Relaxed crystal structures

Cd8TeS15 (R3), relaxed in r2SCAN+rVV10:
{"group": "R3", "cell": {"a": 9.032, "c": 22}, "sites": [["Cd", "3a", 0, 0, 0.25], ["Cd", "3a", 0, 0, 0.7499], ["Cd", "9b", 0.6501, 0.8258, 0.0848], ["Cd", "9b", 0.3323, 0.1672, 0.9168], ["Te", "3a", 0, 0, 0.0518], ["S", "3a", 0, 0, 0.9431], ["S", "3a", 0, 0, 0.4557], ["S", "3a", 0, 0, 0.5502], ["S", "9b", 0.8957, 0.2941, 0.151], ["S", "9b", 0.8961, 0.2929, 0.6499], ["S", "9b", 0.1052, 0.7103, 0.8501], ["S", "9b", 0.105, 0.7093, 0.3491]]}

TeS (P3221), relaxed in r2SCAN+rVV10:
{"group": "P3_221", "cell": {"a": 4.383, "c": 10.319}, "sites": [["Te", "3a", 0.2757, 0, "2/3"], ["S", "3b", 0.1836, 0, "1/6"]]}

CdS2 (Pbca), relaxed in r2SCAN+rVV10:
{"group": "Pbca", "cell": {"a": 6.31, "b": 6.375, "c": 19.067}, "sites": [["Cd", "4b", 0, 0, 0.5], ["Cd", "8c", 0.503, 0.6089, 0.1681], ["S", "8c", 0.096, 0.0996, 0.0293], ["S", "8c", 0.9042, 0.5147, 0.1375], ["S", "8c", 0.0959, 0.7098, 0.1978]]}
